Relaxed structures from a DFT study of C2H6 adsorbed on Mo/Si-terminated tetragonal MoSi2(110)

They can include metastable forms and reference structures, such as a clean host or a free molecule. Learned potentials proposed many of the starting structures, and made any amorphous part.

A slab (C2H6Mo28Si56), relaxed in rev-vdW-DF2 with the first 42 atoms held:
92
Lattice="12.0174 0 0 -6.0044 10.4182 0 0 0 25" pbc="T T F"
Si 10.746 0.245 6
Mo 8.155 0.744 6
Si 5.564 1.243 6
Si 3.021 1.733 6
Mo 0.43 2.232 6
Si 9.857 2.732 6
Si 7.314 3.222 6
Mo 4.723 3.721 6
Si 2.132 4.22 6
Si -0.411 4.71 6
Mo -3.002 5.209 6
Si 6.424 5.708 6
Si 3.881 6.198 6
Mo 1.29 6.697 6
Si -1.301 7.197 6
Si -3.844 7.686 6
Mo 5.583 8.186 6
Si 2.992 8.685 6
Si 0.449 9.175 6
Mo -2.142 9.674 6
Si -4.733 10.173 6
Mo 0 0 8.274
Si 9.426 0.499 8.274
Si 6.884 0.989 8.274
Mo 4.293 1.488 8.274
Si 1.702 1.988 8.274
Si -0.841 2.477 8.274
Mo 8.585 2.977 8.274
Si 5.994 3.476 8.274
Si 3.451 3.966 8.274
Mo 0.86 4.465 8.274
Si -1.731 4.964 8.274
Si 7.744 5.454 8.274
Mo 5.153 5.953 8.274
Si 2.562 6.452 8.274
Si 0.019 6.942 8.274
Mo -2.572 7.441 8.274
Si 6.854 7.941 8.274
Si 4.312 8.431 8.274
Mo 1.721 8.93 8.274
Si -0.871 9.429 8.274
Si -3.413 9.919 8.274
Mo 8.153 0.737 10.525
Mo 0.43 2.232 10.516
Mo 4.723 3.721 10.517
Mo -3.002 5.21 10.516
Mo 1.292 6.705 10.525
Mo 5.584 8.186 10.519
Mo -2.143 9.674 10.518
Si 10.747 0.246 10.568
Si 5.563 1.243 10.57
Si 3.021 1.734 10.569
Si 9.856 2.733 10.568
Si 7.314 3.222 10.568
Si 2.132 4.219 10.568
Si -0.411 4.709 10.567
Si 6.425 5.707 10.569
Si 3.883 6.198 10.568
Si -1.302 7.197 10.568
Si -3.845 7.686 10.57
Si 2.994 8.685 10.57
Si 0.447 9.175 10.572
Si -4.732 10.174 10.57
Mo 0 0.004 12.722
Mo 4.292 1.49 12.722
Mo 8.586 2.975 12.72
Mo 0.86 4.467 12.719
Mo 5.154 5.951 12.721
Mo -2.572 7.439 12.722
Mo 1.721 8.929 12.746
Si 9.411 0.515 12.815
Si 6.907 1.001 12.825
Si 1.677 1.99 12.824
Si -0.815 2.479 12.828
Si 5.97 3.477 12.827
Si 3.476 3.964 12.828
Si -1.756 4.963 12.828
Si 7.769 5.452 12.825
Si 2.541 6.437 12.816
Si 0.034 6.927 12.818
Si 6.83 7.944 12.831
Si 4.344 8.428 12.823
Si -0.904 9.432 12.825
Si -3.389 9.916 12.829
H 1.424 8.582 14.836
H 2.531 9.814 15.608
H 3.523 7.499 15.85
C 1.893 8.943 15.798
C 2.646 7.791 16.447
H 1.026 9.275 16.389
H 2.006 6.903 16.557
H 3.003 8.077 17.447

A slab (C2H6Mo28Si56), relaxed in rev-vdW-DF2 with the first 42 atoms held:
92
Lattice="12.0174 0 0 -6.0044 10.4182 0 0 0 25" pbc="T T F"
Si 10.746 0.245 6
Mo 8.155 0.744 6
Si 5.564 1.243 6
Si 3.021 1.733 6
Mo 0.43 2.232 6
Si 9.857 2.732 6
Si 7.314 3.222 6
Mo 4.723 3.721 6
Si 2.132 4.22 6
Si -0.411 4.71 6
Mo -3.002 5.209 6
Si 6.424 5.708 6
Si 3.881 6.198 6
Mo 1.29 6.697 6
Si -1.301 7.197 6
Si -3.844 7.686 6
Mo 5.583 8.186 6
Si 2.992 8.685 6
Si 0.449 9.175 6
Mo -2.142 9.674 6
Si -4.733 10.173 6
Mo 0 0 8.274
Si 9.426 0.499 8.274
Si 6.884 0.989 8.274
Mo 4.293 1.488 8.274
Si 1.702 1.988 8.274
Si -0.841 2.477 8.274
Mo 8.585 2.977 8.274
Si 5.994 3.476 8.274
Si 3.451 3.966 8.274
Mo 0.86 4.465 8.274
Si -1.731 4.964 8.274
Si 7.744 5.454 8.274
Mo 5.153 5.953 8.274
Si 2.562 6.452 8.274
Si 0.019 6.942 8.274
Mo -2.572 7.441 8.274
Si 6.854 7.941 8.274
Si 4.312 8.431 8.274
Mo 1.721 8.93 8.274
Si -0.871 9.429 8.274
Si -3.413 9.919 8.274
Mo 8.155 0.744 10.519
Mo 0.429 2.232 10.518
Mo 4.721 3.713 10.525
Mo -3.003 5.208 10.516
Mo 1.29 6.697 10.516
Mo 5.583 8.187 10.516
Mo -2.14 9.682 10.525
Si 10.745 0.244 10.57
Si 5.567 1.243 10.57
Si 3.019 1.734 10.573
Si 9.857 2.732 10.57
Si 7.315 3.222 10.568
Si 2.13 4.22 10.568
Si -0.412 4.71 10.569
Si 6.425 5.709 10.568
Si 3.881 6.199 10.567
Si -1.301 7.196 10.568
Si -3.844 7.686 10.568
Si 2.992 8.684 10.569
Si 0.45 9.174 10.568
Si -4.734 10.173 10.569
Mo 4.292 1.488 12.746
Mo 8.586 2.98 12.722
Mo 0.86 4.466 12.722
Mo 5.153 5.952 12.719
Mo -2.573 7.442 12.72
Mo 1.721 8.927 12.722
Mo 6.012 10.415 12.722
Si 9.403 0.501 12.829
Si 6.918 0.987 12.824
Si 1.667 1.99 12.823
Si -0.817 2.475 12.829
Si 5.978 3.491 12.816
Si 3.473 3.981 12.819
Si -1.755 4.966 12.825
Si 7.769 5.454 12.829
Si 2.538 6.454 12.827
Si 0.043 6.94 12.827
Si 6.829 7.94 12.828
Si 4.336 8.427 12.824
Si -0.892 9.414 12.816
Si -3.395 9.905 12.825
H 3.977 1.841 14.836
H 5.141 0.608 15.526
C 4.459 1.431 15.772
H 6.005 2.958 15.921
H 3.611 1.013 16.335
C 5.157 2.568 16.504
H 4.471 3.406 16.694
H 5.547 2.221 17.472

A slab (C2H6Mo28Si56), relaxed in rev-vdW-DF2 with the first 42 atoms held:
92
Lattice="12.0174 0 0 -6.0044 10.4182 0 0 0 25" pbc="T T F"
Si 10.746 0.245 6
Mo 8.155 0.744 6
Si 5.564 1.243 6
Si 3.021 1.733 6
Mo 0.43 2.232 6
Si 9.857 2.732 6
Si 7.314 3.222 6
Mo 4.723 3.721 6
Si 2.132 4.22 6
Si -0.411 4.71 6
Mo -3.002 5.209 6
Si 6.424 5.708 6
Si 3.881 6.198 6
Mo 1.29 6.697 6
Si -1.301 7.197 6
Si -3.844 7.686 6
Mo 5.583 8.186 6
Si 2.992 8.685 6
Si 0.449 9.175 6
Mo -2.142 9.674 6
Si -4.733 10.173 6
Mo 0 0 8.274
Si 9.426 0.499 8.274
Si 6.884 0.989 8.274
Mo 4.293 1.488 8.274
Si 1.702 1.988 8.274
Si -0.841 2.477 8.274
Mo 8.585 2.977 8.274
Si 5.994 3.476 8.274
Si 3.451 3.966 8.274
Mo 0.86 4.465 8.274
Si -1.731 4.964 8.274
Si 7.744 5.454 8.274
Mo 5.153 5.953 8.274
Si 2.562 6.452 8.274
Si 0.019 6.942 8.274
Mo -2.572 7.441 8.274
Si 6.854 7.941 8.274
Si 4.312 8.431 8.274
Mo 1.721 8.93 8.274
Si -0.871 9.429 8.274
Si -3.413 9.919 8.274
Mo 8.154 0.743 10.516
Mo 0.43 2.232 10.516
Mo 4.723 3.722 10.516
Mo -3.001 5.217 10.526
Mo 1.292 6.697 10.518
Mo 5.582 8.185 10.519
Mo -2.144 9.666 10.524
Si 10.746 0.246 10.569
Si 5.564 1.244 10.568
Si 3.021 1.734 10.568
Si 9.856 2.731 10.568
Si 7.314 3.221 10.568
Si 2.132 4.219 10.569
Si -0.41 4.71 10.568
Si 6.423 5.708 10.57
Si 3.881 6.197 10.57
Si -1.298 7.196 10.572
Si -3.846 7.687 10.57
Si 2.993 8.685 10.57
Si 0.45 9.175 10.568
Si -4.734 10.174 10.569
Mo 0 0.002 12.722
Mo 4.293 1.488 12.719
Mo 8.585 2.977 12.719
Mo 0.86 4.462 12.722
Mo 5.152 5.95 12.722
Mo -2.57 7.442 12.745
Mo 1.721 8.933 12.722
Si 9.402 0.502 12.825
Si 6.909 0.99 12.829
Si 1.677 1.988 12.826
Si -0.817 2.475 12.826
Si 5.969 3.475 12.827
Si 3.476 3.963 12.824
Si -1.752 4.949 12.819
Si 7.761 5.439 12.823
Si 2.538 6.455 12.83
Si 0.054 6.939 12.823
Si 6.821 7.943 12.823
Si 4.335 8.428 12.829
Si -0.888 9.444 12.816
Si -3.39 9.933 12.819
H -2.243 7.094 14.83
H -3.402 8.302 15.566
C -2.603 7.582 15.782
H -1.018 9.068 15.915
H -3.039 6.742 16.343
C -1.418 8.22 16.492
H -0.602 7.498 16.64
H -1.718 8.6 17.479

A slab (C2H6Mo28Si56), relaxed in rev-vdW-DF2 with the first 42 atoms held:
92
Lattice="12.0174 0 0 -6.0044 10.4182 0 0 0 25" pbc="T T F"
Si 10.746 0.245 6
Mo 8.155 0.744 6
Si 5.564 1.243 6
Si 3.021 1.733 6
Mo 0.43 2.232 6
Si 9.857 2.732 6
Si 7.314 3.222 6
Mo 4.723 3.721 6
Si 2.132 4.22 6
Si -0.411 4.71 6
Mo -3.002 5.209 6
Si 6.424 5.708 6
Si 3.881 6.198 6
Mo 1.29 6.697 6
Si -1.301 7.197 6
Si -3.844 7.686 6
Mo 5.583 8.186 6
Si 2.992 8.685 6
Si 0.449 9.175 6
Mo -2.142 9.674 6
Si -4.733 10.173 6
Mo 0 0 8.274
Si 9.426 0.499 8.274
Si 6.884 0.989 8.274
Mo 4.293 1.488 8.274
Si 1.702 1.988 8.274
Si -0.841 2.477 8.274
Mo 8.585 2.977 8.274
Si 5.994 3.476 8.274
Si 3.451 3.966 8.274
Mo 0.86 4.465 8.274
Si -1.731 4.964 8.274
Si 7.744 5.454 8.274
Mo 5.153 5.953 8.274
Si 2.562 6.452 8.274
Si 0.019 6.942 8.274
Mo -2.572 7.441 8.274
Si 6.854 7.941 8.274
Si 4.312 8.431 8.274
Mo 1.721 8.93 8.274
Si -0.871 9.429 8.274
Si -3.413 9.919 8.274
Mo 8.153 0.737 10.524
Mo 0.43 2.232 10.516
Mo 4.723 3.721 10.516
Mo -3.002 5.21 10.516
Mo 1.292 6.705 10.526
Mo 5.583 8.186 10.519
Mo -2.143 9.674 10.518
Si 10.747 0.246 10.568
Si 5.562 1.243 10.569
Si 3.021 1.734 10.569
Si 9.857 2.733 10.568
Si 7.314 3.222 10.567
Si 2.131 4.219 10.568
Si -0.411 4.71 10.568
Si 6.425 5.707 10.569
Si 3.883 6.197 10.569
Si -1.302 7.196 10.569
Si -3.844 7.686 10.57
Si 2.995 8.685 10.57
Si 0.447 9.175 10.573
Si -4.732 10.174 10.57
Mo 0.001 0.003 12.722
Mo 4.292 1.49 12.722
Mo 8.585 2.975 12.719
Mo 0.86 4.466 12.72
Mo 5.153 5.951 12.722
Mo -2.572 7.438 12.722
Mo 1.721 8.93 12.746
Si 9.411 0.515 12.815
Si 6.906 1.004 12.819
Si 1.677 1.99 12.825
Si -0.816 2.478 12.829
Si 5.97 3.477 12.827
Si 3.475 3.964 12.827
Si -1.756 4.964 12.828
Si 7.769 5.451 12.825
Si 2.539 6.438 12.818
Si 0.037 6.928 12.825
Si 6.831 7.943 12.829
Si 4.346 8.428 12.822
Si -0.905 9.431 12.824
Si -3.389 9.916 12.829
H 1.392 9.254 14.838
H 2.674 8.145 15.527
C 1.914 8.898 15.773
H 9.315 0.146 15.914
H 1.114 8.402 16.341
C 2.501 10.1 16.498
H 7.743 0.454 16.681
H 2.918 9.798 17.47

A slab (C2H6Mo28Si56), relaxed in rev-vdW-DF2 with the first 42 atoms held:
92
Lattice="12.0174 0 0 -6.0044 10.4182 0 0 0 25" pbc="T T F"
Si 10.746 0.245 6
Mo 8.155 0.744 6
Si 5.564 1.243 6
Si 3.021 1.733 6
Mo 0.43 2.232 6
Si 9.857 2.732 6
Si 7.314 3.222 6
Mo 4.723 3.721 6
Si 2.132 4.22 6
Si -0.411 4.71 6
Mo -3.002 5.209 6
Si 6.424 5.708 6
Si 3.881 6.198 6
Mo 1.29 6.697 6
Si -1.301 7.197 6
Si -3.844 7.686 6
Mo 5.583 8.186 6
Si 2.992 8.685 6
Si 0.449 9.175 6
Mo -2.142 9.674 6
Si -4.733 10.173 6
Mo 0 0 8.274
Si 9.426 0.499 8.274
Si 6.884 0.989 8.274
Mo 4.293 1.488 8.274
Si 1.702 1.988 8.274
Si -0.841 2.477 8.274
Mo 8.585 2.977 8.274
Si 5.994 3.476 8.274
Si 3.451 3.966 8.274
Mo 0.86 4.465 8.274
Si -1.731 4.964 8.274
Si 7.744 5.454 8.274
Mo 5.153 5.953 8.274
Si 2.562 6.452 8.274
Si 0.019 6.942 8.274
Mo -2.572 7.441 8.274
Si 6.854 7.941 8.274
Si 4.312 8.431 8.274
Mo 1.721 8.93 8.274
Si -0.871 9.429 8.274
Si -3.413 9.919 8.274
Mo 8.155 0.744 10.516
Mo 0.431 2.233 10.516
Mo 4.725 3.728 10.524
Mo -3.001 5.209 10.518
Mo 1.29 6.697 10.519
Mo 5.581 8.178 10.525
Mo -2.142 9.673 10.516
Si 10.746 0.246 10.568
Si 5.564 1.243 10.567
Si 3.021 1.732 10.568
Si 9.857 2.731 10.569
Si 7.315 3.222 10.569
Si 2.13 4.219 10.568
Si -0.412 4.709 10.57
Si 6.426 5.708 10.573
Si 3.879 6.198 10.57
Si -1.3 7.197 10.57
Si -3.843 7.687 10.57
Si 2.99 8.685 10.568
Si 0.449 9.176 10.569
Si -4.733 10.174 10.568
Mo 0 -0.001 12.72
Mo 4.292 1.49 12.719
Mo 8.585 2.975 12.722
Mo 0.859 4.462 12.722
Mo 5.152 5.953 12.746
Mo -2.572 7.445 12.722
Mo 1.72 8.932 12.722
Si 9.402 0.501 12.827
Si 6.907 0.988 12.827
Si 1.676 1.987 12.829
Si -0.817 2.475 12.825
Si 5.972 3.461 12.819
Si 3.467 3.95 12.815
Si -1.755 4.967 12.829
Si 7.778 5.452 12.824
Si 2.527 6.454 12.823
Si 0.042 6.94 12.829
Si 6.836 7.955 12.825
Si 4.333 8.446 12.816
Si -0.895 9.432 12.824
Si -3.388 9.919 12.827
H 5.441 5.59 14.839
H 4.301 6.842 15.53
C 4.962 6.001 15.774
H 3.374 4.515 15.901
H 5.814 6.394 16.348
C 4.23 4.875 16.491
H 4.893 4.017 16.675
H 3.846 5.222 17.462
